Relaxed structures from a DFT study of an interstitial O2 molecule in amorphous InGaZnO4 (cooled at 3 K/ps)

They can include metastable forms and reference structures, such as a clean host or a free molecule. Learned potentials proposed many of the starting structures, and made any amorphous part.

A periodic cell (Ga24In24O98Zn24, net moment 2 μB), relaxed in r2SCAN:
170
Lattice="12.7568 0 0 0 12.7568 0 0 0 12.7568" pbc="T T T"
O 12.391 8.264 0.14
Zn 2.553 10.672 0.071
O 9.628 1.119 0.216
O 2.538 8.604 0.348
O 4.872 3.918 0.397
Ga 8.589 9.008 0.436
O 4.793 10.378 0.354
O 9.873 10.469 0.418
O 1.672 5.377 0.593
O 5.237 7.356 0.607
O 5.169 0.739 0.737
O 9.542 7.423 0.664
Zn 12.56 4.701 0.894
Ga 4.242 8.76 1.078
In 11.901 10.149 1.167
O 11.81 2.959 1.304
Ga 8.413 4.354 1.341
Zn 5.298 5.598 1.262
In 6.247 11.651 1.299
Zn 5.767 2.51 1.422
In 1.161 7.391 1.447
O 2.548 2.352 1.461
Zn 12.537 0.995 1.615
O 2.403 11.786 1.726
O 7.631 2.742 1.934
O 7.139 5.54 1.854
O 7.699 9.681 1.934
Zn 8.954 1.249 1.993
Zn 2.582 4.282 1.997
O 12.219 6.149 2.167
O 11.487 12.065 2.197
O 7.883 12.453 2.42
In 3.576 0.739 2.468
O 9.768 4.764 2.515
O 0.579 9.253 2.565
In 9.347 10.957 2.642
In 10.283 6.884 2.676
O 10.66 9.229 2.783
O 4.179 5.238 2.901
O 3.808 8.994 2.905
O 5.038 12.046 3.04
O 4.96 2.277 3.189
O 2.074 6.801 3.234
In 11.139 3.278 3.293
In 1.993 10.571 3.341
O 12.602 1.405 3.532
O 1.362 3.873 3.53
Ga 7.108 6.08 3.631
Ga 3.896 7.144 3.629
O 9.603 1.949 3.76
O 8.546 7.228 3.766
O 5.804 7.376 3.809
Zn 7.369 8.82 3.838
Zn 7.753 2.807 3.954
Ga 4.791 3.868 4.011
Ga 12.065 9.259 4.033
Zn 4.792 10.315 4.025
Zn 6.669 12.484 4.058
Ga 11.761 12.466 4.111
In 0.54 5.7 4.228
O 2.584 0.909 4.431
Ga 1.306 2.28 4.447
O 6.605 4.369 4.403
O 12.032 7.379 4.494
O 6.629 10.532 4.48
O 0.152 10.994 4.502
O 9.958 11.753 4.487
O 11.681 4.451 4.87
O 7.362 1.213 5.042
O 3.143 10.646 5.092
O 3.638 3.873 5.446
O 3.625 7.13 5.471
In 9.385 0.809 5.693
O 11.184 9.417 5.715
O 11.458 0.582 5.808
O 8.243 9.175 5.979
Zn 10.352 4.72 6.188
Ga 3.111 5.508 6.194
Ga 11.311 7.63 6.168
Zn 9.666 10.567 6.215
In 3.021 12.502 6.198
O 0.916 2.496 6.264
O 8.764 3.476 6.334
O 7.059 6.328 6.266
O 9.85 6.568 6.291
Zn 6.994 4.416 6.411
O 1.289 5.647 6.428
Zn 5.375 7.158 6.497
O 5.233 12.271 6.494
Zn 6.301 1.17 6.616
O 1.131 8.852 6.629
In 6.665 10.485 6.636
Ga 8.359 7.521 6.738
O 5.221 9.033 6.739
In 3.168 9.139 6.781
O 8.283 11.975 6.784
In 12.712 10.522 6.87
Ga 0 1.049 6.999
O 1.071 12.295 6.985
Zn 3.903 2.815 7.084
O 5.912 3.008 7.234
Zn 0.726 4.012 7.519
O 4.436 5.577 7.474
O 10.886 11.049 7.781
O 3.458 1.091 7.934
O 11.815 7.53 7.9
O 9.815 1.314 7.989
Ga 9.324 3.107 8.077
O 10.811 4.174 8.099
O 3.248 10.967 8.084
In 1.012 7.119 8.192
O 2.63 3.679 8.38
O 2.964 7.75 8.385
O 8.618 8.031 8.508
O 6.573 0.91 8.65
In 4.902 12.256 8.639
O 12.643 1.639 8.73
In 8.326 12.423 8.822
O 7.01 5.896 8.875
O 6.701 10.812 8.924
O 6.205 6.784 9.036
Ga 6.433 2.707 9.098
Ga 3.845 4.954 9.07
O 0.362 5.107 9.146
Zn 10.344 7.515 9.079
O 0.289 10.31 9.242
O 8.088 3.5 9.383
Ga 1.995 11.096 9.404
In 2.076 1.92 9.528
Ga 11.088 10.607 9.544
Ga 10.956 1.284 9.608
Zn 8.057 9.361 9.701
O 5.106 3.804 9.763
Ga 11.453 4.589 9.869
O 9.264 10.876 10.029
O 1.647 12.695 10.216
O 10.074 5.95 10.271
O 9.084 0.838 10.399
In 3.28 7.985 10.443
O 1.199 7.351 10.452
O 11.1 8.842 10.467
O 10.977 2.893 10.57
O 3.445 5.802 10.628
O 11.42 12.374 10.564
O 5.195 8.568 10.663
O 4.807 12.159 10.689
Zn 8.471 4.961 10.779
O 2.495 10.01 10.851
O 1.343 3.208 11.14
In 0.437 9.139 11.109
In 1.421 5.296 11.17
In 5.891 10.42 11.197
O 3.453 1.779 11.281
O 6.382 2.237 11.28
Ga 0.295 12.479 11.437
Ga 5.592 4.051 11.517
O 6.77 5.472 11.516
O 7.648 8.826 11.614
Ga 5.017 0.937 11.676
Zn 8.292 2.098 11.653
Zn 6.288 7.327 11.716
O 12.062 5.271 11.784
In 10.941 7.058 11.94
In 9.319 12.053 11.876
O 7.245 11.707 12.199
O 8.976 3.858 12.398
O 0.394 10.887 12.378
Ga 2.083 2.179 12.478
Zn 10.745 2.774 12.473
O 0.608 0.995 12.673

A periodic cell (Ga24In24O98Zn24, net moment 2 μB), relaxed in HSE06:
170
Lattice="12.7568 0 0 0 12.7568 0 0 0 12.7568" pbc="T T T"
O 12.401 8.269 0.137
Zn 2.531 10.662 0.1
O 9.619 1.105 0.207
O 4.889 3.921 0.376
O 2.533 8.622 0.39
Ga 8.602 9.021 0.429
O 4.81 10.378 0.375
O 9.885 10.476 0.408
O 1.655 5.388 0.598
O 5.227 7.359 0.626
O 9.559 7.436 0.635
O 5.17 0.739 0.727
Zn 12.54 4.72 0.898
Ga 4.242 8.767 1.093
In 11.906 10.143 1.165
O 11.799 2.967 1.311
Ga 8.403 4.335 1.335
Zn 5.29 5.594 1.259
In 6.241 11.677 1.294
Zn 5.749 2.512 1.422
O 2.562 2.347 1.457
In 1.157 7.398 1.456
Zn 12.528 0.998 1.616
O 7.137 5.525 1.84
O 2.415 11.788 1.76
O 7.622 2.733 1.938
O 7.74 9.667 1.946
Zn 8.94 1.242 1.986
Zn 2.563 4.284 2.003
O 12.203 6.171 2.174
O 11.486 12.053 2.196
O 7.891 12.431 2.411
In 3.576 0.744 2.489
O 9.767 4.762 2.483
In 10.262 6.88 2.636
O 0.582 9.262 2.566
In 9.364 10.95 2.63
O 10.67 9.222 2.772
O 4.176 5.236 2.898
O 3.817 8.986 2.92
O 5.051 12.061 3.037
O 4.949 2.289 3.189
O 2.07 6.785 3.224
In 11.119 3.283 3.287
In 1.978 10.577 3.355
O 12.597 1.398 3.534
O 1.358 3.874 3.542
Ga 7.107 6.071 3.609
Ga 3.889 7.14 3.627
O 8.549 7.208 3.747
O 9.604 1.946 3.754
O 5.806 7.358 3.815
Zn 7.363 8.807 3.828
Zn 7.747 2.794 3.956
Ga 4.789 3.876 4.013
Ga 12.066 9.251 4.027
Zn 4.779 10.336 4.03
Zn 6.696 12.458 4.055
Ga 11.758 12.46 4.107
In 0.534 5.699 4.225
O 2.588 0.924 4.443
Ga 1.292 2.278 4.448
O 6.606 4.371 4.396
O 12.082 7.393 4.52
O 6.62 10.519 4.489
O 0.144 10.991 4.493
O 9.955 11.748 4.473
O 11.664 4.462 4.844
O 7.376 1.198 5.046
O 3.129 10.666 5.092
O 3.651 3.887 5.453
O 3.621 7.123 5.463
In 9.388 0.786 5.682
O 11.191 9.419 5.709
O 11.448 0.573 5.805
O 8.235 9.173 5.991
Zn 10.353 4.733 6.19
Ga 3.112 5.514 6.201
Ga 11.327 7.64 6.17
Zn 9.667 10.556 6.217
In 3.015 12.51 6.204
O 0.89 2.497 6.257
O 8.767 3.493 6.339
O 7.059 6.338 6.292
O 9.863 6.586 6.287
Zn 6.999 4.42 6.403
O 1.294 5.648 6.437
Zn 5.373 7.172 6.455
O 5.23 12.265 6.504
Zn 6.309 1.157 6.618
In 6.663 10.48 6.636
Ga 8.368 7.522 6.746
O 1.14 8.881 6.651
O 5.205 9.048 6.724
In 3.165 9.162 6.796
O 8.29 11.973 6.789
In 12.714 10.529 6.863
Ga 12.748 1.048 6.994
O 1.063 12.298 6.96
Zn 3.905 2.817 7.087
O 5.913 3.002 7.228
Zn 0.74 4.015 7.523
O 4.413 5.588 7.494
O 10.901 11.026 7.78
O 3.458 1.083 7.93
O 11.83 7.521 7.896
O 9.816 1.319 7.992
Ga 9.327 3.108 8.071
O 10.81 4.173 8.101
O 3.243 10.976 8.1
In 1.015 7.119 8.198
O 2.627 3.655 8.39
O 2.947 7.772 8.381
O 8.635 8.035 8.51
O 6.574 0.908 8.648
In 4.906 12.252 8.635
O 12.646 1.626 8.727
In 8.319 12.419 8.819
O 6.963 5.914 8.881
O 6.707 10.811 8.91
O 6.218 6.828 9.032
Ga 6.432 2.707 9.084
Ga 3.836 4.934 9.075
Zn 10.358 7.512 9.077
O 0.364 5.109 9.156
O 0.289 10.322 9.267
O 8.083 3.502 9.369
Ga 1.998 11.09 9.424
In 2.076 1.908 9.535
Ga 11.098 10.613 9.546
Ga 10.957 1.284 9.602
Zn 8.061 9.367 9.701
O 5.107 3.796 9.765
Ga 11.456 4.586 9.866
O 9.274 10.883 10.023
O 1.641 12.692 10.219
O 10.089 5.949 10.276
O 9.081 0.822 10.391
In 3.281 7.983 10.42
O 1.204 7.358 10.457
O 11.111 8.84 10.47
O 10.98 2.889 10.568
O 3.42 5.807 10.609
O 11.422 12.381 10.562
O 5.177 8.576 10.695
O 4.839 12.158 10.679
Zn 8.485 4.954 10.781
O 2.492 9.997 10.86
O 1.368 3.213 11.144
In 0.443 9.14 11.11
In 1.416 5.299 11.177
In 5.881 10.417 11.219
O 3.441 1.747 11.28
O 6.379 2.231 11.274
Ga 0.291 12.477 11.438
Ga 5.621 4.049 11.508
O 6.776 5.48 11.499
Zn 8.289 2.084 11.637
O 7.645 8.839 11.62
Ga 5.015 0.936 11.669
Zn 6.288 7.338 11.746
O 12.064 5.282 11.786
In 10.962 7.069 11.926
In 9.31 12.047 11.867
O 7.25 11.686 12.21
O 8.962 3.838 12.395
O 0.393 10.888 12.382
Ga 2.085 2.168 12.479
Zn 10.735 2.762 12.474
O 0.607 0.991 12.673

A periodic cell (Ga24In24O98Zn24, charge -1, net moment 1 μB), relaxed in r2SCAN:
170
Lattice="12.7568 0 0 0 12.7568 0 0 0 12.7568" pbc="T T T"
O 12.396 8.232 0.126
Zn 2.555 10.653 0.065
O 2.54 8.591 0.329
O 4.815 10.363 0.344
O 10.098 0.956 0.434
O 4.847 3.918 0.44
Ga 8.555 9.008 0.413
O 9.871 10.433 0.41
O 5.207 7.344 0.474
O 1.661 5.383 0.593
O 9.519 7.426 0.646
O 5.164 0.731 0.748
Zn 12.548 4.729 0.897
Ga 4.258 8.737 1.056
Zn 5.321 5.637 1.248
In 11.888 10.085 1.16
O 11.795 3.013 1.291
Ga 8.398 4.34 1.303
In 6.254 11.649 1.3
Zn 5.77 2.507 1.434
Zn 12.126 0.938 1.472
O 2.568 2.363 1.472
In 1.175 7.383 1.458
O 2.435 11.756 1.709
O 7.652 2.711 1.92
O 7.136 5.501 1.882
O 7.697 9.685 1.93
Zn 8.972 1.251 1.969
Zn 2.604 4.29 1.996
O 12.214 6.168 2.183
O 11.461 11.932 2.251
O 7.905 12.451 2.415
In 3.566 0.739 2.453
O 9.765 4.757 2.474
O 0.581 9.235 2.566
In 9.364 10.936 2.646
In 10.255 6.872 2.654
O 10.656 9.176 2.799
O 4.191 5.24 2.901
O 3.78 9.011 2.872
O 5.04 12.062 3.031
O 4.968 2.271 3.21
O 2.094 6.788 3.244
In 11.14 3.29 3.286
In 1.991 10.568 3.33
O 12.533 1.373 3.472
O 1.331 3.856 3.505
O 5.804 7.422 3.61
Ga 7.079 6.089 3.658
Ga 3.918 7.168 3.655
O 9.594 1.971 3.784
O 8.539 7.215 3.769
Zn 7.352 8.819 3.833
Zn 7.761 2.83 3.968
Ga 4.808 3.877 4.011
Ga 12.072 9.232 4.04
Zn 4.782 10.32 3.971
Zn 6.666 12.495 4.048
Ga 11.774 12.443 4.122
In 0.558 5.684 4.247
O 2.547 0.874 4.405
Ga 1.251 2.235 4.377
O 6.612 4.375 4.434
O 12.082 7.371 4.532
O 6.596 10.544 4.476
O 0.167 10.97 4.521
O 9.958 11.736 4.506
O 11.661 4.459 4.882
O 7.363 1.212 5.043
O 3.158 10.631 5.085
O 3.658 3.925 5.448
O 3.665 7.214 5.49
In 9.381 0.775 5.675
O 11.195 9.4 5.728
O 11.457 0.576 5.82
O 8.248 9.197 5.89
O 0.919 2.493 6.215
Zn 10.318 4.714 6.196
Ga 3.192 5.592 6.174
O 6.951 6.447 6.195
Ga 11.295 7.609 6.171
Zn 9.673 10.55 6.235
In 3.025 12.488 6.196
O 9.819 6.565 6.278
O 8.702 3.512 6.383
O 1.353 5.65 6.429
Zn 6.957 4.544 6.489
O 5.237 12.279 6.49
Zn 6.293 1.19 6.61
In 6.683 10.496 6.624
Ga 8.326 7.544 6.676
O 1.167 8.856 6.675
In 3.219 9.101 6.74
O 8.291 11.981 6.816
O 5.271 9.048 6.911
In 12.722 10.509 6.878
Ga 0.02 1.057 6.984
O 1.073 12.293 6.982
Zn 3.863 2.826 7.059
O 5.884 3.031 7.222
Zn 5.468 7.194 7.267
Zn 0.774 4.013 7.495
O 4.442 5.542 7.53
O 10.891 11.046 7.778
O 3.459 1.096 7.927
O 11.83 7.476 7.888
O 9.815 1.297 8.047
Ga 9.296 3.087 8.086
O 10.755 4.181 8.115
O 3.247 10.969 8.073
In 1.041 7.121 8.169
O 2.616 3.658 8.401
O 3.017 7.717 8.385
O 8.7 8.184 8.394
O 6.565 0.922 8.645
In 4.909 12.24 8.636
O 12.673 1.668 8.711
O 7.277 5.741 8.847
In 8.327 12.446 8.868
Zn 10.344 7.535 9.05
O 6.722 10.849 8.952
Ga 6.354 2.72 9.058
Ga 3.808 4.94 9.109
O 0.354 5.088 9.133
O 6.462 6.753 9.097
O 0.285 10.31 9.232
O 8.069 3.366 9.45
Ga 1.993 11.091 9.39
Ga 11.08 10.626 9.546
Ga 11.007 1.295 9.608
In 2.078 1.912 9.554
Zn 8.077 9.381 9.691
O 5.065 3.796 9.794
Ga 11.435 4.6 9.861
O 9.276 10.913 10.067
O 1.64 12.684 10.214
O 10.063 5.982 10.251
O 1.19 7.353 10.421
O 9.092 0.846 10.503
In 3.266 7.989 10.464
O 11.092 8.85 10.457
O 11.445 12.393 10.532
O 10.971 2.897 10.563
Zn 8.33 5.146 10.576
O 5.173 8.616 10.569
O 3.417 5.801 10.657
O 4.811 12.16 10.692
O 2.476 10.013 10.849
In 0.423 9.134 11.094
O 1.316 3.2 11.163
In 1.392 5.292 11.169
In 5.913 10.425 11.192
O 3.404 1.753 11.323
O 6.323 2.233 11.294
Zn 8.273 2.353 11.302
Ga 0.299 12.47 11.45
Zn 6.248 7.296 11.529
Ga 5.556 4.027 11.554
O 6.744 5.43 11.613
O 7.631 8.821 11.579
Ga 4.986 0.933 11.691
O 12.045 5.283 11.769
In 10.916 7.062 11.924
In 9.349 12.097 11.95
O 7.276 11.699 12.223
O 8.966 3.849 12.357
O 0.365 10.867 12.374
Ga 2.018 2.161 12.52
Zn 10.695 2.781 12.472
O 0.565 0.967 12.709

A periodic cell (Ga24In24O98Zn24, charge -1, net moment 1 μB), relaxed in HSE06:
170
Lattice="12.7568 0 0 0 12.7568 0 0 0 12.7568" pbc="T T T"
O 12.404 8.24 0.123
Zn 2.529 10.645 0.095
O 10.085 0.944 0.429
O 4.857 3.919 0.418
O 2.532 8.61 0.371
Ga 8.565 9.022 0.405
O 4.833 10.363 0.365
O 9.882 10.439 0.401
O 5.191 7.346 0.489
O 1.642 5.394 0.599
O 9.533 7.44 0.614
O 5.161 0.731 0.739
Zn 12.525 4.748 0.902
Ga 4.255 8.744 1.068
Zn 5.308 5.632 1.244
In 11.891 10.082 1.158
O 11.783 3.02 1.302
Ga 8.389 4.318 1.289
In 6.247 11.673 1.296
Zn 5.751 2.508 1.431
Zn 12.136 0.942 1.48
O 2.579 2.356 1.467
In 1.17 7.388 1.469
O 2.445 11.758 1.744
O 7.642 2.7 1.918
O 7.131 5.484 1.86
O 7.735 9.671 1.942
Zn 8.962 1.241 1.967
Zn 2.584 4.291 2.001
O 12.193 6.191 2.192
O 11.462 11.923 2.246
O 9.759 4.757 2.439
O 7.912 12.428 2.409
In 3.566 0.745 2.475
In 10.227 6.869 2.607
O 0.582 9.245 2.564
In 9.379 10.928 2.633
O 10.666 9.167 2.789
O 4.185 5.239 2.897
O 3.788 9.007 2.885
O 5.053 12.077 3.028
O 4.959 2.284 3.21
O 2.091 6.775 3.237
In 11.113 3.298 3.279
In 1.98 10.567 3.342
O 12.53 1.365 3.477
O 1.327 3.857 3.517
Ga 7.079 6.078 3.623
O 5.803 7.401 3.612
Ga 3.913 7.168 3.658
O 8.539 7.195 3.747
O 9.591 1.97 3.778
Zn 7.342 8.803 3.827
Zn 7.744 2.812 3.96
Ga 4.804 3.888 4.012
Ga 12.073 9.224 4.034
Zn 4.768 10.344 3.972
Zn 6.692 12.465 4.047
Ga 11.772 12.436 4.117
In 0.551 5.683 4.242
O 2.553 0.892 4.42
Ga 1.237 2.235 4.38
O 6.613 4.38 4.422
O 6.584 10.527 4.489
O 0.161 10.966 4.511
O 9.955 11.731 4.489
O 12.149 7.39 4.567
O 11.644 4.471 4.854
O 7.374 1.196 5.045
O 3.144 10.646 5.087
O 3.67 3.945 5.455
O 3.657 7.22 5.489
In 9.382 0.751 5.654
O 11.2 9.404 5.72
O 11.445 0.568 5.816
O 8.24 9.195 5.906
O 0.89 2.497 6.21
Zn 10.322 4.727 6.2
Ga 3.187 5.603 6.18
O 6.961 6.451 6.223
Ga 11.313 7.62 6.172
Zn 9.673 10.54 6.236
In 3.019 12.493 6.204
O 9.835 6.585 6.268
O 8.709 3.524 6.39
O 1.354 5.652 6.438
Zn 6.97 4.543 6.473
O 5.233 12.27 6.5
Zn 6.301 1.175 6.612
In 6.68 10.488 6.628
Ga 8.338 7.543 6.689
O 1.175 8.884 6.708
In 3.217 9.115 6.748
O 8.297 11.98 6.818
O 5.258 9.056 6.922
In 12.723 10.517 6.872
Ga 0.01 1.056 6.977
O 1.063 12.297 6.954
Zn 3.866 2.833 7.06
O 5.886 3.025 7.212
Zn 5.465 7.194 7.26
Zn 0.786 4.017 7.502
O 4.417 5.553 7.546
O 10.906 11.024 7.777
O 3.459 1.09 7.919
O 11.843 7.466 7.884
O 9.821 1.299 8.057
Ga 9.304 3.083 8.082
O 10.759 4.177 8.117
O 3.242 10.981 8.086
In 1.043 7.124 8.174
O 2.617 3.64 8.411
O 3.003 7.73 8.377
O 8.717 8.186 8.402
O 6.566 0.922 8.643
In 4.913 12.236 8.633
O 12.679 1.654 8.707
O 7.273 5.766 8.859
O 6.729 10.851 8.942
In 8.325 12.444 8.864
Ga 6.354 2.723 9.04
Zn 10.361 7.535 9.049
Ga 3.801 4.924 9.117
O 0.356 5.09 9.146
O 6.462 6.753 9.1
O 0.283 10.324 9.257
O 8.066 3.367 9.435
Ga 1.996 11.086 9.408
Ga 11.089 10.633 9.549
Ga 11.014 1.295 9.603
In 2.078 1.903 9.558
Zn 8.08 9.389 9.69
O 5.071 3.793 9.793
Ga 11.438 4.597 9.861
O 9.287 10.921 10.06
O 1.635 12.682 10.216
O 10.079 5.981 10.255
O 1.195 7.362 10.423
In 3.266 7.989 10.435
O 9.084 0.829 10.499
O 11.105 8.85 10.461
O 11.448 12.401 10.529
O 10.978 2.892 10.562
Zn 8.339 5.147 10.568
O 3.393 5.808 10.639
O 5.155 8.625 10.601
O 4.841 12.16 10.683
O 2.472 10 10.857
In 0.43 9.137 11.097
O 1.345 3.206 11.166
In 1.387 5.296 11.177
In 5.907 10.423 11.212
O 3.393 1.722 11.318
O 6.318 2.229 11.291
Zn 8.265 2.343 11.277
Ga 0.295 12.469 11.448
Ga 5.583 4.025 11.545
O 6.751 5.435 11.603
Zn 6.243 7.306 11.555
O 7.625 8.835 11.583
Ga 4.985 0.932 11.684
O 12.047 5.296 11.772
In 10.935 7.075 11.909
In 9.341 12.094 11.945
O 7.281 11.679 12.237
O 8.957 3.824 12.352
O 0.367 10.87 12.378
Ga 2.024 2.152 12.518
Zn 10.688 2.764 12.473
O 0.565 0.967 12.705

A periodic cell (Ga24In24O98Zn24, charge -2), relaxed in r2SCAN:
170
Lattice="12.7568 0 0 0 12.7568 0 0 0 12.7568" pbc="T T T"
O 12.373 8.234 0.143
Zn 2.566 10.661 0.075
O 4.789 10.338 0.327
O 5.011 3.955 0.45
O 2.503 8.6 0.357
Ga 8.544 9.037 0.413
O 9.854 10.464 0.434
O 10.103 0.957 0.506
O 5.157 7.308 0.493
O 1.622 5.395 0.595
O 5.165 0.751 0.741
O 9.497 7.456 0.653
Zn 12.501 4.751 0.898
Ga 4.229 8.723 1.073
In 11.882 10.095 1.173
O 11.807 3.025 1.331
In 6.226 11.638 1.283
Ga 8.381 4.315 1.446
Zn 5.365 5.651 1.381
Zn 12.137 0.954 1.485
O 2.575 2.412 1.478
Zn 5.805 2.494 1.488
In 1.141 7.391 1.482
O 2.412 11.762 1.723
O 7.641 9.71 1.898
Zn 2.535 4.322 2.048
O 7.154 5.511 2.031
Zn 8.979 1.272 2.051
O 7.644 2.697 2.078
O 12.193 6.181 2.203
O 11.566 11.939 2.225
O 7.872 12.465 2.383
In 3.531 0.745 2.452
O 9.789 4.753 2.559
O 0.535 9.218 2.611
In 9.316 10.937 2.642
In 10.225 6.881 2.658
O 10.625 9.206 2.795
O 4.142 5.201 2.934
O 3.722 9.026 2.88
O 5.004 12.058 3.008
O 4.915 2.222 3.218
In 11.158 3.281 3.347
O 2.059 6.781 3.272
In 1.951 10.556 3.334
O 12.529 1.387 3.51
O 1.252 3.871 3.538
O 5.745 7.438 3.519
Ga 3.888 7.158 3.654
O 8.532 7.28 3.725
O 9.627 1.95 3.861
Ga 7.055 6.125 3.861
Zn 7.336 8.829 3.854
Ga 4.793 3.826 4.031
Zn 4.761 10.322 3.969
Zn 6.631 12.537 3.998
Ga 11.985 9.259 4.081
Ga 11.763 12.444 4.105
Zn 7.851 2.845 4.166
In 0.489 5.718 4.277
O 2.521 0.889 4.427
Ga 1.233 2.252 4.421
O 6.586 10.582 4.434
O 9.981 11.773 4.404
O 6.553 4.278 4.479
O 11.962 7.386 4.55
O 0.13 10.951 4.561
O 11.625 4.487 4.95
O 7.395 1.13 5.104
O 3.126 10.663 5.078
O 3.592 3.871 5.445
O 3.666 7.164 5.498
In 9.391 0.583 5.709
O 6.91 6.429 5.814
O 11.088 9.42 5.786
O 11.471 0.515 5.854
O 8.07 9.108 5.909
Zn 10.237 4.759 6.215
Ga 3.147 5.536 6.17
Ga 11.134 7.61 6.176
In 2.997 12.505 6.205
O 0.884 2.492 6.257
O 8.651 3.516 6.337
O 1.32 5.649 6.432
O 9.665 6.579 6.394
O 5.203 12.298 6.504
Zn 6.266 1.209 6.614
Zn 6.899 4.59 6.567
In 6.618 10.529 6.581
O 1.118 8.892 6.67
In 3.156 9.15 6.747
Ga 8.136 7.512 6.844
O 5.193 9.085 6.775
Zn 9.54 10.201 6.754
Zn 5.389 7.181 6.91
In 12.666 10.548 6.864
O 8.313 11.852 6.901
Ga 12.75 1.049 7.028
O 1.07 12.296 7.035
Zn 3.827 2.816 7.078
O 5.828 3.007 7.246
Zn 0.711 4.02 7.518
O 4.43 5.544 7.504
O 11.814 7.39 7.834
O 10.919 11.113 7.871
O 3.426 1.096 7.957
Ga 9.255 3.053 8.024
O 9.782 1.27 8.064
O 10.712 4.149 8.116
In 1.017 7.135 8.143
O 3.238 10.971 8.096
O 9.067 8.676 8.236
O 7.352 5.631 8.346
O 6.928 7.066 8.317
O 2.588 3.68 8.406
O 2.984 7.731 8.351
O 6.554 0.91 8.645
O 12.635 1.677 8.749
In 4.885 12.255 8.653
In 8.296 12.452 8.93
O 6.685 10.837 9.006
Ga 6.32 2.707 9.083
Ga 3.81 4.954 9.095
O 0.298 5.086 9.147
Zn 10.412 7.627 9.067
O 0.284 10.309 9.281
O 8.047 3.374 9.404
Ga 1.978 11.1 9.409
In 2.057 1.933 9.573
Ga 11.095 10.676 9.633
Ga 10.963 1.322 9.654
Zn 8.125 9.392 9.719
O 5.036 3.806 9.808
Ga 11.364 4.617 9.86
Zn 8.178 5.35 10.088
O 9.282 10.967 10.142
O 10.009 6.053 10.191
O 1.641 12.696 10.234
O 1.177 7.364 10.399
In 3.274 7.987 10.413
O 9.074 0.898 10.54
O 11.108 8.885 10.514
O 10.925 2.927 10.612
O 3.382 5.819 10.632
O 5.193 8.575 10.562
O 11.445 12.432 10.592
O 4.787 12.188 10.709
O 2.505 10.008 10.853
In 0.449 9.131 11.136
O 6.338 2.25 11.238
O 1.296 3.224 11.174
In 1.352 5.314 11.159
In 5.888 10.428 11.155
O 3.397 1.786 11.333
Zn 8.308 2.487 11.284
O 6.779 5.511 11.379
Ga 5.632 4.079 11.538
Ga 0.311 12.487 11.483
Zn 6.244 7.327 11.616
O 7.646 8.817 11.562
Ga 4.989 0.975 11.691
O 11.99 5.318 11.763
In 10.862 7.083 11.922
In 9.316 12.155 12.005
O 7.248 11.688 12.21
O 0.386 10.874 12.389
Ga 2.018 2.203 12.531
Zn 10.655 2.799 12.543
O 8.943 3.81 12.518
O 0.593 0.988 12.732
